Relaxed structures from a DFT study of Cd on Cu's site at the coherent twin boundary on (111) in Cu (Fm-3m)

They can include metastable forms and reference structures, such as a clean host or a free molecule. Learned potentials proposed many of the starting structures, and made any amorphous part.

A guest at one site (CdCu191), relaxed in r2SCAN:
192
Lattice="7.5852 -4.3793 0 0 8.7586 0 0 0 33.0426" pbc="T T T"
Cu 5.057 -2.92 2.046
Cu 7.584 -2.917 2.034
Cu 3.791 -0.732 2.034
Cu 6.314 -0.726 2.039
Cu 2.528 1.46 2.027
Cu 5.058 1.462 2.034
Cu 1.262 3.649 2.034
Cu 3.795 3.649 2.034
Cu 6.327 3.653 2.039
Cu 0 5.839 2.046
Cu 2.528 5.832 2.039
Cu 1.266 8.027 2.034
Cu 6.328 -3.643 4.107
Cu 5.048 -1.457 4.107
Cu 7.57 -1.451 4.087
Cu 1.263 0.729 4.084
Cu 3.793 0.729 4.084
Cu 6.314 0.736 4.107
Cu 2.528 2.92 4.084
Cu 5.072 2.928 4.087
Cu 1.262 5.1 4.107
Cu 3.795 5.1 4.107
Cu 0.009 7.301 4.107
Cu 2.528 7.281 4.087
Cu 2.528 -0.043 6.108
Cu 1.227 2.211 6.108
Cu 3.83 2.211 6.108
Cu 6.307 -2.179 6.169
Cu 0.011 0.007 6.177
Cu 5.045 0.007 6.177
Cu 7.568 0.007 6.169
Cu 6.335 2.201 6.169
Cu 2.528 4.366 6.177
Cu 5.074 4.386 6.169
Cu 1.267 6.551 6.169
Cu 3.79 6.551 6.169
Cu 5.057 -2.92 8.255
Cu 7.515 -2.91 8.255
Cu 3.819 -0.796 8.255
Cu 6.314 -0.726 8.255
Cd 2.528 1.46 8.255
Cu 5.127 1.469 8.255
Cu 1.221 3.705 8.255
Cu 3.836 3.705 8.255
Cu 6.328 3.654 8.255
Cu 0 5.839 8.255
Cu 2.528 5.831 8.255
Cu 1.237 7.963 8.255
Cu 6.307 -2.179 10.341
Cu 0.011 0.007 10.333
Cu 5.045 0.007 10.333
Cu 7.568 0.007 10.341
Cu 6.335 2.201 10.341
Cu 2.528 4.366 10.333
Cu 5.074 4.386 10.341
Cu 1.267 6.551 10.341
Cu 3.79 6.551 10.341
Cu 2.528 -0.043 10.402
Cu 1.227 2.211 10.402
Cu 3.83 2.211 10.402
Cu 6.328 -3.643 12.403
Cu 5.048 -1.457 12.403
Cu 7.57 -1.451 12.424
Cu 1.263 0.729 12.426
Cu 3.793 0.729 12.426
Cu 6.314 0.736 12.403
Cu 2.528 2.92 12.426
Cu 5.072 2.928 12.424
Cu 1.262 5.1 12.403
Cu 3.795 5.1 12.403
Cu 0.009 7.301 12.403
Cu 2.528 7.281 12.424
Cu 5.057 -2.92 14.465
Cu 7.584 -2.917 14.476
Cu 3.791 -0.732 14.476
Cu 6.314 -0.726 14.471
Cu 2.528 1.46 14.483
Cu 5.058 1.462 14.476
Cu 1.262 3.649 14.476
Cu 3.795 3.649 14.476
Cu 6.327 3.653 14.471
Cu 0 5.839 14.465
Cu 2.528 5.832 14.471
Cu 1.266 8.027 14.476
Cu 6.319 -2.189 16.531
Cu 0.001 0.001 16.535
Cu 2.528 -0.001 16.537
Cu 5.056 0.001 16.535
Cu 7.583 0.001 16.531
Cu 1.263 2.19 16.537
Cu 3.793 2.19 16.537
Cu 6.323 2.191 16.531
Cu 2.528 4.378 16.535
Cu 5.059 4.38 16.531
Cu 1.264 6.567 16.531
Cu 3.792 6.567 16.531
Cu 6.321 -3.649 18.592
Cu 5.056 -1.46 18.592
Cu 7.584 -1.459 18.593
Cu 1.264 0.73 18.595
Cu 3.793 0.73 18.595
Cu 6.321 0.731 18.592
Cu 2.528 2.919 18.595
Cu 5.058 2.92 18.593
Cu 1.264 5.109 18.592
Cu 3.793 5.109 18.592
Cu 0.001 7.299 18.592
Cu 2.528 7.298 18.593
Cu 5.057 -2.92 20.653
Cu 1.264 -0.73 20.653
Cu 3.792 -0.73 20.653
Cu 6.32 -0.73 20.653
Cu 0 1.46 20.653
Cu 2.528 1.46 20.654
Cu 5.057 1.46 20.653
Cu 1.264 3.649 20.653
Cu 3.793 3.649 20.653
Cu 6.321 3.65 20.653
Cu 0 5.839 20.653
Cu 2.528 5.838 20.653
Cu 3.793 -2.19 22.712
Cu 6.321 -2.19 22.712
Cu 0 0 22.712
Cu 2.528 0 22.712
Cu 5.057 0 22.712
Cu 1.264 2.19 22.712
Cu 3.793 2.19 22.712
Cu 6.321 2.19 22.712
Cu 0 4.379 22.712
Cu 2.528 4.379 22.712
Cu 5.057 4.379 22.712
Cu 1.264 6.569 22.712
Cu 6.321 -3.65 24.776
Cu 2.528 -1.46 24.776
Cu 5.057 -1.46 24.776
Cu 1.264 0.73 24.776
Cu 3.793 0.73 24.776
Cu 6.321 0.73 24.776
Cu 0 2.919 24.776
Cu 2.528 2.92 24.776
Cu 5.057 2.919 24.776
Cu 1.264 5.109 24.776
Cu 3.793 5.109 24.776
Cu 0 7.299 24.776
Cu 3.793 -2.19 26.841
Cu 6.321 -2.19 26.841
Cu 0 0 26.841
Cu 2.528 0 26.841
Cu 5.057 0 26.841
Cu 1.264 2.19 26.841
Cu 3.793 2.19 26.841
Cu 6.321 2.19 26.841
Cu 0 4.379 26.841
Cu 2.528 4.379 26.841
Cu 5.057 4.379 26.841
Cu 1.264 6.569 26.841
Cu 5.057 -2.92 28.9
Cu 1.264 -0.73 28.9
Cu 3.792 -0.73 28.9
Cu 6.32 -0.73 28.9
Cu 0 1.46 28.9
Cu 2.528 1.46 28.899
Cu 5.057 1.46 28.9
Cu 1.264 3.649 28.9
Cu 3.793 3.649 28.9
Cu 6.321 3.65 28.9
Cu 0 5.839 28.9
Cu 2.528 5.838 28.9
Cu 6.321 -3.649 30.96
Cu 5.056 -1.46 30.96
Cu 7.584 -1.459 30.96
Cu 1.264 0.73 30.958
Cu 3.793 0.73 30.958
Cu 6.321 0.731 30.96
Cu 2.528 2.919 30.958
Cu 5.058 2.92 30.96
Cu 1.264 5.109 30.96
Cu 3.793 5.109 30.96
Cu 0.001 7.299 30.96
Cu 2.528 7.298 30.96
Cu 6.319 -2.189 33.022
Cu 0.001 0.001 33.018
Cu 2.528 -0.001 33.016
Cu 5.056 0.001 33.018
Cu 7.583 0.001 33.022
Cu 1.263 2.19 33.016
Cu 3.793 2.19 33.016
Cu 6.323 2.191 33.022
Cu 2.528 4.378 33.018
Cu 5.059 4.38 33.022
Cu 1.264 6.567 33.022
Cu 3.792 6.567 33.022

A guest at one site (CdCu191), relaxed in r2SCAN:
192
Lattice="7.5852 -4.3793 0 0 8.7586 0 0 0 33.0426" pbc="T T T"
Cu 5.041 -2.911 2.022
Cu 1.265 -0.73 2.02
Cu 3.786 -0.724 2.043
Cu 6.319 -0.738 2.043
Cu 0 1.461 2.02
Cu 2.544 1.469 2.022
Cu 5.065 1.462 2.043
Cu 1.266 3.641 2.043
Cu 6.32 3.649 2.02
Cu 3.799 3.656 2.043
Cu 0 5.821 2.022
Cu 2.52 5.841 2.043
Cu 6.283 -3.627 4.045
Cu 1.302 0.752 4.045
Cu 0 7.255 4.045
Cu 2.519 -1.454 4.113
Cu 5.041 -1.453 4.106
Cu 3.807 0.74 4.106
Cu 6.323 0.712 4.106
Cu 0 2.908 4.113
Cu 2.544 2.927 4.106
Cu 5.066 2.925 4.113
Cu 1.262 5.092 4.106
Cu 3.778 5.12 4.106
Cu 3.791 -2.189 6.188
Cu 6.285 -2.13 6.186
Cd 0 0 6.186
Cu 2.598 0.001 6.186
Cu 5.057 0 6.187
Cu 6.287 2.128 6.186
Cu 1.3 2.25 6.186
Cu 3.794 2.19 6.188
Cu 0 4.378 6.188
Cu 2.528 4.379 6.187
Cu 4.987 4.381 6.186
Cu 1.298 6.508 6.186
Cu 5.064 -2.924 8.268
Cu 1.302 -0.752 8.329
Cu 3.805 -0.737 8.273
Cu 6.321 -0.715 8.273
Cu 0 1.503 8.329
Cu 2.521 1.456 8.268
Cu 5.044 1.452 8.273
Cu 3.78 3.642 8.273
Cu 6.283 3.628 8.329
Cu 1.265 3.664 8.273
Cu 0 5.847 8.268
Cu 2.541 5.831 8.273
Cu 3.789 -2.188 10.343
Cu 5.057 0 10.347
Cu 3.796 2.192 10.343
Cu 0 4.376 10.343
Cu 2.528 4.379 10.347
Cu 6.312 -2.185 10.354
Cu 0 0 10.357
Cu 2.537 0.005 10.354
Cu 1.273 2.194 10.354
Cu 6.321 2.18 10.354
Cu 5.048 4.385 10.354
Cu 1.264 6.559 10.354
Cu 6.32 -3.649 12.411
Cu 2.527 -1.459 12.409
Cu 5.053 -1.459 12.409
Cu 1.265 0.731 12.411
Cu 3.795 0.732 12.409
Cu 6.322 0.727 12.409
Cu 0 2.918 12.409
Cu 2.532 2.92 12.409
Cu 5.058 2.92 12.409
Cu 1.263 5.106 12.409
Cu 3.79 5.112 12.409
Cu 0 7.297 12.411
Cu 5.056 -2.919 14.469
Cu 1.264 -0.73 14.47
Cu 3.792 -0.729 14.469
Cu 6.321 -0.731 14.469
Cu 0 1.459 14.47
Cu 2.529 1.46 14.469
Cu 5.058 1.46 14.469
Cu 1.264 3.648 14.469
Cu 3.793 3.65 14.469
Cu 6.321 3.65 14.47
Cu 0 5.838 14.469
Cu 2.528 5.839 14.469
Cu 3.792 -2.19 16.529
Cu 6.321 -2.19 16.529
Cu 0 0 16.53
Cu 2.528 0 16.529
Cu 5.057 0 16.528
Cu 1.264 2.19 16.529
Cu 3.793 2.19 16.529
Cu 6.321 2.19 16.529
Cu 0 4.379 16.529
Cu 2.528 4.379 16.528
Cu 5.057 4.379 16.529
Cu 1.264 6.569 16.529
Cu 6.321 -3.649 18.589
Cu 2.528 -1.46 18.589
Cu 5.057 -1.46 18.588
Cu 1.264 0.73 18.589
Cu 3.793 0.73 18.588
Cu 6.321 0.73 18.588
Cu 0 2.92 18.589
Cu 2.528 2.92 18.588
Cu 5.057 2.919 18.589
Cu 1.264 5.109 18.588
Cu 3.793 5.109 18.588
Cu 0 7.299 18.589
Cu 5.057 -2.919 20.648
Cu 1.264 -0.73 20.648
Cu 3.793 -0.73 20.648
Cu 6.321 -0.73 20.648
Cu 0 1.46 20.648
Cu 2.529 1.46 20.648
Cu 5.057 1.46 20.648
Cu 1.264 3.649 20.648
Cu 3.793 3.649 20.648
Cu 6.321 3.649 20.648
Cu 0 5.839 20.648
Cu 2.528 5.839 20.648
Cu 3.793 -2.19 22.707
Cu 6.321 -2.19 22.707
Cu 0 0 22.707
Cu 2.528 0 22.707
Cu 5.057 0 22.708
Cu 1.264 2.19 22.707
Cu 3.793 2.19 22.707
Cu 6.321 2.19 22.707
Cu 0 4.379 22.707
Cu 2.528 4.379 22.708
Cu 5.057 4.379 22.707
Cu 1.264 6.569 22.707
Cu 6.321 -3.649 24.772
Cu 2.528 -1.46 24.772
Cu 5.057 -1.46 24.772
Cu 1.264 0.73 24.772
Cu 3.793 0.73 24.772
Cu 6.321 0.73 24.772
Cu 0 2.919 24.772
Cu 2.528 2.92 24.772
Cu 5.057 2.92 24.772
Cu 1.264 5.109 24.772
Cu 3.793 5.109 24.772
Cu 0 7.299 24.772
Cu 3.792 -2.189 26.837
Cu 6.321 -2.19 26.836
Cu 0 0 26.835
Cu 2.528 0 26.836
Cu 5.057 0 26.837
Cu 1.265 2.19 26.836
Cu 3.793 2.19 26.837
Cu 6.321 2.189 26.836
Cu 0 4.379 26.837
Cu 2.528 4.379 26.837
Cu 5.057 4.38 26.836
Cu 1.264 6.569 26.836
Cu 5.056 -2.919 28.896
Cu 1.264 -0.73 28.894
Cu 3.792 -0.729 28.896
Cu 6.321 -0.73 28.896
Cu 0 1.46 28.894
Cu 2.529 1.46 28.896
Cu 5.058 1.46 28.896
Cu 1.265 3.649 28.896
Cu 6.321 3.65 28.894
Cu 3.793 3.65 28.896
Cu 0 5.838 28.896
Cu 2.528 5.839 28.896
Cu 6.32 -3.649 30.952
Cu 2.527 -1.459 30.954
Cu 5.055 -1.459 30.957
Cu 1.265 0.73 30.952
Cu 3.794 0.731 30.957
Cu 6.321 0.728 30.957
Cu 0 2.918 30.954
Cu 2.53 2.92 30.957
Cu 5.058 2.92 30.954
Cu 1.264 5.107 30.957
Cu 3.791 5.11 30.957
Cu 0 7.298 30.952
Cu 3.786 -2.186 33.017
Cu 6.318 -2.19 33.012
Cu 0 0 33.006
Cu 2.529 0.002 33.012
Cu 5.057 0 33.024
Cu 1.267 2.189 33.012
Cu 3.799 2.194 33.017
Cu 6.322 2.188 33.012
Cu 0 4.372 33.017
Cu 2.528 4.379 33.024
Cu 5.056 4.382 33.012
Cu 1.263 6.567 33.012

A guest at one site (CdCu191), relaxed in r2SCAN:
192
Lattice="7.5852 -4.3793 0 0 8.7586 0 0 0 33.0426" pbc="T T T"
Cu 5.043 -2.909 2.042
Cu 7.547 -2.897 1.98
Cu 3.783 -0.724 2.048
Cu 6.305 -0.723 2.042
Cu 2.567 1.482 1.98
Cu 5.071 1.47 2.042
Cu 1.264 3.638 2.048
Cu 3.808 3.656 2.042
Cu 6.33 3.655 2.048
Cu 0.002 5.822 2.042
Cu 2.527 5.822 2.042
Cu 1.264 7.985 1.98
Cu 5.056 -1.46 4.123
Cu 7.55 -1.4 4.123
Cd 1.264 0.73 4.121
Cu 3.862 0.73 4.123
Cu 6.321 0.73 4.123
Cu 5.057 2.92 4.123
Cu 7.551 2.859 4.123
Cu 2.563 2.98 4.123
Cu 1.264 5.109 4.123
Cu 3.793 5.109 4.123
Cu 6.251 5.109 4.123
Cu 2.563 7.238 4.123
Cu 3.808 -2.197 6.204
Cu 6.33 -2.195 6.197
Cu 5.07 -0.01 6.204
Cu 3.784 2.185 6.197
Cu 6.306 2.183 6.204
Cu 0.001 4.396 6.204
Cu 2.527 4.396 6.204
Cu 5.043 4.37 6.204
Cu 1.264 6.579 6.197
Cu 2.567 -0.022 6.263
Cu 1.264 2.234 6.263
Cu 7.547 4.357 6.263
Cu 7.584 -2.919 8.291
Cu 3.807 -0.738 8.291
Cu 6.328 -0.731 8.272
Cu 2.529 1.46 8.291
Cu 5.052 1.454 8.272
Cu 7.583 1.467 8.272
Cu 3.786 3.648 8.272
Cu 6.307 3.641 8.291
Cu 1.264 3.666 8.291
Cu 2.531 5.846 8.272
Cu 5.062 5.834 8.272
Cu 1.264 8.028 8.291
Cu 6.319 -2.188 10.345
Cu 2.53 -0.001 10.35
Cu 5.059 0.001 10.346
Cu 7.583 0.002 10.346
Cu 1.264 2.192 10.35
Cu 3.795 2.191 10.345
Cu 6.32 2.187 10.346
Cu 2.53 4.381 10.346
Cu 5.054 4.38 10.346
Cu 7.583 4.378 10.35
Cu 1.264 6.566 10.345
Cu 3.793 6.566 10.346
Cu 6.32 -3.649 12.405
Cu 5.056 -1.459 12.405
Cu 7.584 -1.46 12.405
Cu 1.264 0.73 12.405
Cu 3.793 0.731 12.405
Cu 6.321 0.73 12.406
Cu 2.529 2.92 12.405
Cu 5.058 2.92 12.405
Cu 1.264 5.108 12.405
Cu 3.793 5.109 12.406
Cu 0 7.298 12.405
Cu 2.528 7.298 12.405
Cu 5.057 -2.919 14.465
Cu 1.264 -0.73 14.465
Cu 3.792 -0.73 14.465
Cu 6.321 -0.73 14.465
Cu 0 1.46 14.465
Cu 2.528 1.46 14.465
Cu 5.057 1.46 14.465
Cu 1.264 3.649 14.465
Cu 3.793 3.649 14.465
Cu 6.321 3.65 14.465
Cu 0 5.839 14.465
Cu 2.528 5.839 14.465
Cu 3.793 -2.19 16.524
Cu 6.321 -2.19 16.525
Cu 0 0 16.525
Cu 2.528 0 16.525
Cu 5.057 0 16.524
Cu 1.264 2.19 16.525
Cu 3.792 2.19 16.525
Cu 6.321 2.19 16.524
Cu 0 4.379 16.524
Cu 2.528 4.379 16.524
Cu 5.057 4.379 16.524
Cu 1.264 6.569 16.525
Cu 6.321 -3.649 18.584
Cu 2.528 -1.46 18.584
Cu 5.057 -1.46 18.584
Cu 1.264 0.73 18.584
Cu 3.793 0.73 18.584
Cu 6.321 0.73 18.584
Cu 0 2.92 18.584
Cu 2.528 2.92 18.584
Cu 5.057 2.919 18.584
Cu 1.264 5.109 18.584
Cu 3.793 5.109 18.584
Cu 0 7.299 18.584
Cu 5.057 -2.92 20.644
Cu 1.264 -0.73 20.644
Cu 3.793 -0.73 20.644
Cu 6.321 -0.73 20.644
Cu 0 1.46 20.644
Cu 2.528 1.46 20.644
Cu 5.057 1.46 20.644
Cu 1.264 3.65 20.644
Cu 3.793 3.649 20.644
Cu 6.321 3.649 20.644
Cu 0 5.839 20.644
Cu 2.528 5.839 20.644
Cu 3.793 -2.19 22.703
Cu 6.321 -2.19 22.703
Cu 0 0 22.702
Cu 2.529 0 22.702
Cu 5.057 0 22.703
Cu 1.264 2.19 22.702
Cu 3.793 2.19 22.703
Cu 6.321 2.19 22.703
Cu 0 4.379 22.703
Cu 2.528 4.379 22.703
Cu 5.057 4.379 22.703
Cu 1.264 6.569 22.703
Cu 6.321 -3.649 24.767
Cu 2.528 -1.46 24.767
Cu 5.056 -1.46 24.768
Cu 1.264 0.73 24.766
Cu 3.793 0.73 24.767
Cu 6.321 0.73 24.768
Cu 0 2.919 24.767
Cu 2.529 2.919 24.767
Cu 5.057 2.92 24.768
Cu 1.264 5.109 24.768
Cu 3.793 5.109 24.768
Cu 0 7.299 24.767
Cu 3.792 -2.19 26.833
Cu 6.32 -2.189 26.832
Cu 0 0 26.83
Cu 2.528 0 26.83
Cu 5.057 0.001 26.833
Cu 1.264 2.189 26.83
Cu 3.794 2.19 26.832
Cu 6.322 2.19 26.833
Cu 0 4.379 26.833
Cu 2.529 4.379 26.833
Cu 5.057 4.38 26.833
Cu 1.264 6.568 26.832
Cu 5.055 -2.918 28.893
Cu 7.584 -2.919 28.888
Cu 3.791 -0.729 28.89
Cu 6.319 -0.729 28.893
Cu 2.529 1.46 28.888
Cu 5.058 1.461 28.893
Cu 1.264 3.648 28.89
Cu 3.794 3.65 28.893
Cu 6.322 3.65 28.89
Cu 0 5.837 28.893
Cu 2.528 5.837 28.893
Cu 1.264 8.028 28.888
Cu 6.32 -3.647 30.948
Cu 7.583 -1.46 30.948
Cu 1.264 0.73 30.942
Cu 3.794 0.732 30.948
Cu 2.531 2.919 30.948
Cu 0.001 7.297 30.948
Cu 2.527 7.297 30.948
Cu 5.05 -1.456 30.953
Cu 6.321 0.73 30.959
Cu 5.064 2.923 30.953
Cu 1.264 5.101 30.953
Cu 3.793 5.109 30.959
Cu 6.305 -2.181 33
Cu 2.529 -0.001 32.998
Cu 5.051 0.006 33.021
Cu 7.583 -0.008 33.021
Cu 1.264 2.191 32.998
Cu 3.808 2.199 33
Cu 6.329 2.192 33.021
Cu 2.531 4.371 33.021
Cu 5.063 4.385 33.021
Cu 7.584 4.379 32.998
Cu 1.264 6.551 33
Cu 3.784 6.571 33.021

A guest at one site (CdCu191), relaxed in r2SCAN:
192
Lattice="7.5852 -4.3793 0 0 8.7586 0 0 0 33.0426" pbc="T T T"
Cu 5.057 -2.92 2.059
Cu 7.516 -2.919 2.059
Cu 3.827 -0.79 2.059
Cu 6.321 -0.73 2.059
Cd 2.528 1.46 2.058
Cu 5.126 1.46 2.059
Cu 6.321 3.649 2.059
Cu 1.229 3.71 2.059
Cu 3.827 3.71 2.059
Cu 0 5.839 2.059
Cu 2.528 5.839 2.059
Cu 1.229 7.968 2.059
Cu 5.072 -1.467 4.14
Cu 2.528 -1.449 4.133
Cu 6.335 0.72 4.14
Cu 0.009 2.914 4.133
Cu 5.048 2.914 4.133
Cu 7.57 2.913 4.14
Cu 1.266 5.126 4.14
Cu 3.791 5.126 4.14
Cu 6.307 5.099 4.14
Cu 1.226 0.708 4.2
Cu 3.831 0.708 4.2
Cu 2.528 2.963 4.2
Cu 3.795 -2.182 6.202
Cu 6.327 -2.196 6.202
Cu 2.528 -0.001 6.224
Cu 5.072 -0.009 6.223
Cu 1.263 2.19 6.224
Cu 3.794 2.19 6.224
Cu 6.315 2.184 6.202
Cu 0.008 4.377 6.202
Cu 2.528 4.397 6.223
Cu 5.049 4.377 6.202
Cu 7.57 4.37 6.223
Cu 1.262 6.577 6.202
Cu 5.057 -2.92 8.27
Cu 7.584 -2.921 8.28
Cu 3.795 -0.73 8.28
Cu 6.327 -0.733 8.276
Cu 2.528 1.46 8.285
Cu 5.058 1.458 8.28
Cu 6.315 3.646 8.276
Cu 1.265 3.651 8.28
Cu 3.791 3.651 8.28
Cu 0 5.839 8.27
Cu 2.528 5.846 8.276
Cu 1.262 8.029 8.28
Cu 3.793 -2.19 10.341
Cu 6.32 -2.19 10.341
Cu 2.528 -0.001 10.344
Cu 5.058 -0.001 10.342
Cu 1.263 2.19 10.344
Cu 3.794 2.19 10.344
Cu 6.322 2.189 10.341
Cu 0 4.38 10.341
Cu 2.528 4.381 10.342
Cu 5.057 4.38 10.341
Cu 7.584 4.379 10.342
Cu 1.263 6.568 10.341
Cu 6.321 -3.649 12.401
Cu 5.056 -1.46 12.401
Cu 7.584 -1.459 12.401
Cu 1.264 0.73 12.401
Cu 3.793 0.73 12.401
Cu 6.321 0.73 12.401
Cu 2.528 2.92 12.401
Cu 5.058 2.92 12.401
Cu 1.264 5.109 12.401
Cu 3.793 5.109 12.401
Cu 0 7.299 12.401
Cu 2.528 7.298 12.401
Cu 5.057 -2.92 14.461
Cu 1.264 -0.73 14.46
Cu 3.792 -0.73 14.46
Cu 6.321 -0.73 14.461
Cu 0 1.46 14.46
Cu 2.528 1.46 14.46
Cu 5.057 1.46 14.46
Cu 1.264 3.649 14.46
Cu 3.793 3.649 14.46
Cu 6.321 3.65 14.461
Cu 0 5.839 14.461
Cu 2.528 5.839 14.461
Cu 3.793 -2.19 16.52
Cu 6.321 -2.19 16.52
Cu 0 0 16.52
Cu 2.528 0 16.52
Cu 5.057 0 16.52
Cu 1.264 2.19 16.52
Cu 3.792 2.19 16.52
Cu 6.321 2.19 16.52
Cu 0 4.379 16.52
Cu 2.528 4.379 16.52
Cu 5.057 4.379 16.52
Cu 1.264 6.569 16.52
Cu 6.321 -3.65 18.58
Cu 2.528 -1.46 18.58
Cu 5.057 -1.46 18.58
Cu 1.264 0.73 18.58
Cu 3.793 0.73 18.58
Cu 6.321 0.73 18.58
Cu 0 2.919 18.58
Cu 2.528 2.92 18.58
Cu 5.057 2.919 18.58
Cu 1.264 5.109 18.58
Cu 3.793 5.109 18.58
Cu 0 7.299 18.58
Cu 5.057 -2.92 20.64
Cu 1.264 -0.73 20.639
Cu 3.793 -0.73 20.639
Cu 6.321 -0.73 20.64
Cu 0 1.46 20.639
Cu 2.528 1.46 20.639
Cu 5.057 1.46 20.639
Cu 1.264 3.65 20.639
Cu 3.793 3.65 20.639
Cu 6.321 3.649 20.64
Cu 0 5.839 20.64
Cu 2.528 5.839 20.64
Cu 3.793 -2.19 22.699
Cu 6.321 -2.19 22.699
Cu 0 0 22.698
Cu 2.528 0 22.698
Cu 5.057 0 22.698
Cu 1.264 2.19 22.698
Cu 3.793 2.19 22.698
Cu 6.321 2.19 22.699
Cu 0 4.379 22.699
Cu 2.528 4.38 22.698
Cu 5.057 4.379 22.699
Cu 1.264 6.569 22.699
Cu 6.321 -3.649 24.764
Cu 5.056 -1.46 24.764
Cu 7.584 -1.459 24.763
Cu 1.264 0.73 24.761
Cu 3.792 0.73 24.761
Cu 6.321 0.73 24.764
Cu 2.528 2.919 24.761
Cu 5.058 2.92 24.763
Cu 1.264 5.109 24.764
Cu 3.793 5.109 24.764
Cu 0.001 7.299 24.764
Cu 2.528 7.298 24.763
Cu 6.319 -2.188 26.83
Cu 0.001 0.001 26.826
Cu 2.528 -0.001 26.824
Cu 5.055 0.001 26.826
Cu 7.583 0.001 26.83
Cu 1.263 2.19 26.824
Cu 3.793 2.19 26.824
Cu 6.323 2.191 26.83
Cu 2.528 4.378 26.826
Cu 5.059 4.38 26.83
Cu 1.264 6.567 26.83
Cu 3.792 6.567 26.83
Cu 5.057 -2.92 28.895
Cu 7.584 -2.917 28.884
Cu 3.791 -0.732 28.884
Cu 6.314 -0.726 28.888
Cu 2.528 1.46 28.878
Cu 5.058 1.462 28.884
Cu 1.262 3.649 28.884
Cu 3.795 3.649 28.884
Cu 6.328 3.653 28.888
Cu 0 5.839 28.895
Cu 2.528 5.831 28.888
Cu 1.266 8.027 28.884
Cu 7.57 -1.451 30.936
Cu 1.263 0.729 30.934
Cu 3.793 0.729 30.934
Cu 2.528 2.921 30.934
Cu 5.072 2.929 30.936
Cu 2.528 7.281 30.936
Cu 6.327 -3.643 30.957
Cu 5.048 -1.458 30.957
Cu 6.315 0.736 30.957
Cu 1.262 5.101 30.957
Cu 3.795 5.101 30.957
Cu 0.008 7.301 30.957
Cu 6.307 -2.18 33.02
Cu 0.009 0.005 33.026
Cu 2.528 -0.044 32.959
Cu 5.047 0.005 33.026
Cu 7.569 0.007 33.02
Cu 1.226 2.212 32.959
Cu 3.831 2.212 32.959
Cu 6.335 2.2 33.02
Cu 2.528 4.368 33.026
Cu 5.072 4.386 33.02
Cu 1.266 6.552 33.02
Cu 3.791 6.552 33.02
